Relaxed surfaces of V2TeSe3 (Pm)

Miller indices refer to the conventional cell with roughly a = 6.2 Å, b = 3.4 Å, c = 6.5 Å, beta = 90.4°. A slab's termination, or an adsorbate's site, needn't be the most stable one. Unless it was free, the lattice is the bulk crystal's, which may come from another functional.

A (001) slab (6 Se, 2 Te and 4 V atoms, net moment 4.7 μB), relaxed in RPBE with the first 4 atoms held:
12
Lattice="3.3936 0 0 0 6.2838 0 0 0 24.0145" pbc="T T F"
Se 1.697 5.452 10.54
Te 0 2.253 10.573
Se 0 4.463 13.441
Se 1.697 1.388 13.809
Se 0 4.441 7.224
Se 1.697 1.346 7.592
V 1.697 3.634 8.852
V 0 6.283 8.891
V 1.697 3.656 15.048
V 0 0.037 15.103
Se 1.697 5.463 16.746
Te 0 2.294 16.807

A (001) slab (6 Se, 2 Te and 4 V atoms, net moment 4.8 μB), relaxed in RPBE with the first 6 atoms held:
12
Lattice="3.3936 0 0 0 6.2838 0 0 0 24.0145" pbc="T T F"
Se 0 4.441 5.974
Se 1.697 1.346 6.342
V 1.697 3.634 7.602
V 0 6.283 7.641
Te 0 2.253 9.323
Se 1.697 5.452 9.29
Se 0 4.477 14.516
Se 1.697 1.371 14.881
V 1.697 3.65 16.126
V 0 0.039 16.197
Se 1.697 5.458 17.832
Te 0 2.297 17.896

A (001) slab with H added as an adsorbate (1 H, 12 Se, 4 Te and 8 V atoms, net moment 9.7 μB), relaxed in RPBE with the first 12 atoms held:
25
Lattice="-6.7872 0 0 -3.3936 -6.2838 0 0 0 24.0145" pbc="T T F"
Te -6.787 -3.99 5.957
Te -3.394 -3.99 5.957
Se -5.09 -0.821 6.019
Se -1.697 -0.821 6.019
V -6.787 -6.247 7.661
V -3.394 -6.247 7.661
V -5.09 -2.628 7.716
V -1.697 -2.628 7.716
Se -8.484 -4.896 8.956
Se -5.09 -4.896 8.956
Se -6.787 -1.821 9.323
Se -3.394 -1.821 9.323
Se -1.697 -0.924 14.478
Te -6.772 -4.049 14.565
Te -3.41 -4.049 14.565
Se -5.091 -0.841 14.658
V -3.212 -0.069 16.202
V -0.182 -0.069 16.202
V -5.091 -2.628 16.312
V -1.697 -2.648 16.26
Se -8.485 -4.989 17.355
Se -5.091 -4.944 17.589
Se -6.802 -1.842 17.915
Se -3.38 -1.842 17.915
H -8.485 -5.068 18.848

A (001) slab with N added as an adsorbate (1 N, 12 Se, 4 Te and 8 V atoms, net moment 8.4 μB), relaxed in RPBE with the first 12 atoms held:
25
Lattice="-6.7872 0 0 -3.3936 -6.2838 0 0 0 24.0145" pbc="T T F"
Te -6.787 -3.99 5.957
Te -3.394 -3.99 5.957
Se -5.09 -0.821 6.019
Se -1.697 -0.821 6.019
V -6.787 -6.247 7.661
V -3.394 -6.247 7.661
V -5.09 -2.628 7.716
V -1.697 -2.628 7.716
Se -8.484 -4.896 8.956
Se -5.09 -4.896 8.956
Se -6.787 -1.821 9.323
Se -3.394 -1.821 9.323
Te -3.394 -4.088 14.358
Te -6.787 -4.112 14.494
Se -5.101 -0.879 14.496
Se -1.687 -0.879 14.496
V -6.787 -0.035 16.102
V -5.133 -2.677 16.249
V -1.654 -2.677 16.249
V -3.394 -0.124 16.247
N -3.394 -2.135 16.667
Se -8.493 -4.936 17.426
Se -5.081 -4.936 17.426
Se -6.787 -1.801 17.837
Se -3.394 -1.53 18.459

A (001) slab (12 Se, 4 Te and 8 V atoms, net moment 9.4 μB), relaxed in RPBE with the first 12 atoms held:
24
Lattice="-6.7872 0 0 -3.3936 -6.2838 0 0 0 24.0145" pbc="T T F"
Te -6.787 -3.99 5.957
Te -3.394 -3.99 5.957
Se -5.09 -0.821 6.019
Se -1.697 -0.821 6.019
V -6.787 -6.247 7.661
V -3.394 -6.247 7.661
V -5.09 -2.628 7.716
V -1.697 -2.628 7.716
Se -8.484 -4.896 8.956
Se -5.09 -4.896 8.956
Se -6.787 -1.821 9.323
Se -3.394 -1.821 9.323
Te -6.787 -4.018 14.501
Te -3.394 -4.018 14.501
Se -5.09 -0.856 14.566
Se -1.697 -0.856 14.566
V -6.787 -6.278 16.203
V -3.394 -6.278 16.203
V -5.09 -2.67 16.266
V -1.697 -2.67 16.266
Se -8.484 -4.949 17.517
Se -5.09 -4.949 17.517
Se -6.787 -1.849 17.876
Se -3.394 -1.849 17.876
